Relaxed structures: Fm-3m TiN(100) on Pm-3m Po(100)

5 cells of TiN(100) on 4 of Po(100), with [031] along [010]; the film is strained by −0.9% and −0.9% in the plane and +0.5% along its normal. The learned potential PET-MAD placed the film on the substrate, for up to three pairs of terminations. DFT then relaxed up to 6 Å on each side of the interface, with the rest of the substrate held and the rest of the film rigid, and the same atoms of each slab alone.

The strained slab of Fm-3m TiN(100) alone (30 N and 30 Ti atoms), relaxed in r2SCAN+rVV10:
60
Lattice="6.6302 0 0 0 6.6302 0 0 0 24" pbc="T T F"
N 5.554 0.364 6.648
N 1.575 1.69 6.648
N 4.228 3.016 6.648
N 0.249 4.342 6.648
N 2.902 5.668 6.648
Ti 3.564 1.027 6.831
Ti 6.217 2.353 6.831
Ti 2.239 3.679 6.831
Ti 4.891 5.005 6.831
Ti 0.912 6.331 6.831
Ti 5.554 0.364 8.848
N 3.565 1.027 8.809
Ti 1.576 1.69 8.848
N 6.216 2.353 8.809
Ti 4.228 3.016 8.848
N 2.239 3.679 8.808
Ti 0.249 4.342 8.848
N 4.891 5.005 8.808
Ti 2.902 5.669 8.848
N 0.913 6.331 8.808
Ti 3.565 1.027 10.9
Ti 6.217 2.353 10.9
Ti 2.239 3.679 10.9
Ti 4.891 5.005 10.9
Ti 0.913 6.331 10.9
N 5.554 0.364 10.968
N 1.576 1.69 10.968
N 4.228 3.016 10.968
N 0.25 4.342 10.968
N 2.902 5.668 10.968
N 3.566 1.028 13.047
N 6.218 2.353 13.047
N 2.24 3.679 13.047
N 4.892 5.006 13.047
N 0.914 6.332 13.047
Ti 5.553 0.365 13.078
Ti 1.575 1.691 13.078
Ti 4.227 3.017 13.078
Ti 0.249 4.343 13.078
Ti 2.901 5.669 13.078
N 5.554 0.363 15.184
Ti 3.564 1.026 15.164
N 1.576 1.689 15.184
Ti 6.216 2.352 15.164
N 4.228 3.015 15.184
Ti 2.238 3.678 15.164
N 0.25 4.341 15.184
Ti 4.89 5.004 15.164
N 2.902 5.668 15.184
Ti 0.911 6.33 15.164
Ti 5.555 0.363 17.174
Ti 1.577 1.689 17.174
Ti 4.229 3.015 17.174
Ti 0.251 4.341 17.174
Ti 2.903 5.667 17.174
N 3.567 1.028 17.367
N 6.219 2.354 17.367
N 2.241 3.68 17.367
N 4.893 5.006 17.367
N 0.915 6.332 17.367
